Relaxed structures: R-3m TlBiS2(10-14) on Pm-3m BaSnO3(110)

2 cells of TlBiS2(10-14) on 3 of BaSnO3(110), with [1-210] along [001]; the film is strained by +0.6% and +0.0% in the plane and +0.1% along its normal. The learned potential PET-MAD placed the film on the substrate, for up to three pairs of terminations. DFT then relaxed up to 6 Å on each side of the interface, with the rest of the substrate held and the rest of the film rigid, and the same atoms of each slab alone.

The interface (21 Ba, 16 Bi, 63 O, 32 S, 21 Sn and 16 Tl atoms), relaxed in r2SCAN+rVV10:
169
Lattice="4.1233 0 0 0 17.4936 0 0 0 57.6" pbc="T T F"
O 2.063 4.47 7.196
O 2.063 10.302 7.196
O 2.063 16.133 7.196
Ba 0.001 5.684 8.204
Ba 0.001 11.515 8.204
Ba 0.001 17.346 8.204
O 0.001 2.621 8.348
O 0.001 8.452 8.348
O 0.001 14.284 8.348
Sn 2.063 2.974 8.445
Sn 2.063 8.805 8.445
Sn 2.063 14.636 8.445
O 2.062 1.304 9.643
O 2.062 7.136 9.643
O 2.062 12.967 9.643
O 2.058 4.23 10.016
O 2.058 10.061 10.016
O 2.058 15.892 10.016
O 4.123 0.017 11.275
Ba 4.121 2.889 11.326
Sn 2.061 5.826 11.279
O 4.123 5.848 11.275
Ba 4.121 8.72 11.326
Sn 2.061 11.657 11.279
O 4.123 11.679 11.275
Ba 4.121 14.551 11.326
Sn 2.061 17.488 11.279
O 2.062 1.458 12.748
O 2.062 4.373 12.748
O 2.062 7.289 12.748
O 2.062 10.205 12.748
O 2.062 13.12 12.748
O 2.062 16.036 12.748
Ba 0 0 14.206
O 0 2.916 14.206
Sn 2.062 2.916 14.206
Ba 0 5.831 14.206
O 0 8.747 14.206
Sn 2.062 8.747 14.206
Ba 0 11.662 14.206
O 0 14.578 14.206
Sn 2.062 14.578 14.206
O 2.062 1.458 15.664
O 2.062 4.373 15.664
O 2.062 7.289 15.664
O 2.062 10.205 15.664
O 2.062 13.12 15.664
O 2.062 16.036 15.664
O 0 0 17.121
Sn 2.062 0 17.121
Ba 0 2.916 17.121
O 0 5.831 17.121
Sn 2.062 5.831 17.121
Ba 0 8.747 17.121
O 0 11.662 17.121
Sn 2.062 11.662 17.121
Ba 0 14.578 17.121
O 2.062 1.458 18.579
O 2.062 4.373 18.579
O 2.062 7.289 18.579
O 2.062 10.205 18.579
O 2.062 13.12 18.579
O 2.062 16.036 18.579
Ba 0 0 20.037
O 0 2.916 20.037
Sn 2.062 2.916 20.037
Ba 0 5.831 20.037
O 0 8.747 20.037
Sn 2.062 8.747 20.037
Ba 0 11.662 20.037
O 0 14.578 20.037
Sn 2.062 14.578 20.037
O 2.062 1.458 21.495
O 2.062 4.373 21.495
O 2.062 7.289 21.495
O 2.062 10.205 21.495
O 2.062 13.12 21.495
O 2.062 16.036 21.495
Ba 0.001 2.884 22.95
Sn 2.062 5.821 22.945
Ba 0 8.747 22.921
O 0 11.643 22.947
Sn 2.062 11.666 22.941
O 0 0.028 22.963
O 0 5.848 22.95
Ba 0 14.57 22.954
Sn 2.062 17.484 22.966
O 2.063 4.313 24.323
O 2.062 10.166 24.34
O 2.062 15.996 24.357
O 2.063 1.388 24.534
O 2.063 7.175 24.534
O 2.062 13.014 24.471
O 0.001 8.597 25.731
O 0 14.543 25.672
O 0.002 2.821 25.809
Sn 2.062 8.776 25.789
Sn 2.063 2.985 25.86
Ba 0.001 5.778 25.885
Ba 4.122 11.619 25.901
Sn 2.062 14.544 25.863
Ba 0.002 17.373 25.889
O 2.063 4.594 27.117
O 2.067 16.142 27.145
O 2.064 9.938 27.344
S 2.057 13.016 27.871
Tl 2.061 1.586 28.548
S 0.003 6.944 28.97
Tl 0.011 9.845 29.017
Bi 2.076 15.323 29.159
Bi 2.063 5.144 29.32
S 0.002 3.145 29.571
S 0.019 17.066 29.552
S 2.067 14.354 32.14
Tl 0.008 11.91 32.19
S 2.068 5.616 32.258
Bi 0.006 7.487 32.391
Bi 0.011 16.305 32.42
S 2.069 0.742 32.52
Tl 0.008 3.122 32.455
S 2.068 9.475 32.495
S 0.009 7.481 35.142
S 0.009 16.227 35.142
Bi 2.069 0.679 35.285
Tl 2.068 5.057 35.289
Bi 2.069 9.426 35.285
Tl 2.068 13.804 35.289
S 0.008 2.621 35.427
S 0.008 11.368 35.427
S 2.07 0.657 38.132
S 2.07 9.404 38.132
Bi 0.007 2.603 38.274
Tl 0.006 6.981 38.278
Bi 0.007 11.349 38.274
Tl 0.006 15.727 38.278
S 2.069 4.545 38.416
S 2.069 13.291 38.416
S 0.009 2.581 41.121
S 0.009 11.328 41.121
Tl 2.068 0.157 41.267
Bi 2.069 4.526 41.263
Tl 2.068 8.904 41.267
Bi 2.069 13.273 41.263
S 0.008 6.468 41.405
S 0.008 15.215 41.405
S 2.07 4.505 44.11
S 2.07 13.251 44.11
Tl 0.006 2.081 44.257
Bi 0.007 6.45 44.252
Tl 0.006 10.828 44.257
Bi 0.007 15.196 44.252
S 2.069 8.392 44.395
S 2.069 17.139 44.395
Tl 2.072 3.935 47.243
S 0.009 6.345 47.184
Tl 2.072 12.682 47.243
S 0.009 15.092 47.184
Bi 2.07 8.235 47.368
Bi 2.07 16.982 47.368
S 0.011 1.517 47.502
S 0.011 10.264 47.502
S 2.066 8.285 50.04
S 2.066 17.032 50.04
Bi 0.002 1.637 50.095
Bi 0.002 10.384 50.095
S 2.064 3.434 50.208
S 2.064 12.181 50.208
Tl 0.007 5.94 50.402
Tl 0.007 14.687 50.402

The strained slab of R-3m TlBiS2(10-14) alone (16 Bi, 32 S and 16 Tl atoms), relaxed in r2SCAN+rVV10:
64
Lattice="4.1233 0 0 0 17.4936 0 0 0 34.56" pbc="T T F"
Tl 2.072 1.133 6.717
Tl 2.072 9.88 6.717
S 0.011 3.642 6.857
S 0.011 12.389 6.857
Bi 2.069 5.452 6.962
S 0.012 7.544 7.017
Bi 2.069 14.199 6.962
S 0.012 16.291 7.017
S 2.072 5.581 9.566
S 2.072 14.328 9.566
Bi 0.011 7.595 9.696
Bi 0.011 16.342 9.696
Tl 0.011 3.146 9.817
Tl 0.011 11.893 9.817
S 2.073 0.752 9.866
S 2.073 9.499 9.866
S 0.01 7.44 12.654
S 0.01 16.186 12.654
Bi 2.071 0.638 12.796
Tl 2.07 5.016 12.8
Bi 2.071 9.385 12.796
Tl 2.07 13.763 12.8
S 0.009 2.58 12.938
S 0.009 11.327 12.938
S 2.072 0.616 15.643
S 2.072 9.363 15.643
Bi 0.009 2.561 15.785
Tl 0.008 6.939 15.789
Bi 0.009 11.308 15.785
Tl 0.008 15.686 15.789
S 2.071 4.503 15.927
S 2.071 13.25 15.927
S 0.01 2.54 18.632
S 0.01 11.287 18.632
Tl 2.07 0.116 18.779
Bi 2.071 4.485 18.774
Tl 2.07 8.863 18.779
Bi 2.071 13.232 18.774
S 0.009 6.427 18.917
S 0.009 15.174 18.917
S 2.072 4.464 21.621
S 2.072 13.21 21.621
Tl 0.008 2.04 21.768
Bi 0.009 6.409 21.764
Tl 0.008 10.787 21.768
Bi 0.009 15.155 21.764
S 2.071 8.351 21.906
S 2.071 17.097 21.906
S 0.011 6.304 24.695
S 0.011 15.051 24.695
Tl 2.074 3.894 24.755
Tl 2.074 12.641 24.755
Bi 2.071 8.194 24.88
Bi 2.071 16.941 24.88
S 0.012 1.476 25.013
S 0.012 10.223 25.013
Bi 0.004 1.596 27.606
S 2.068 8.244 27.551
Bi 0.004 10.343 27.606
S 2.068 16.991 27.551
S 2.066 3.393 27.72
S 2.066 12.14 27.72
Tl 0.009 5.899 27.913
Tl 0.009 14.645 27.913
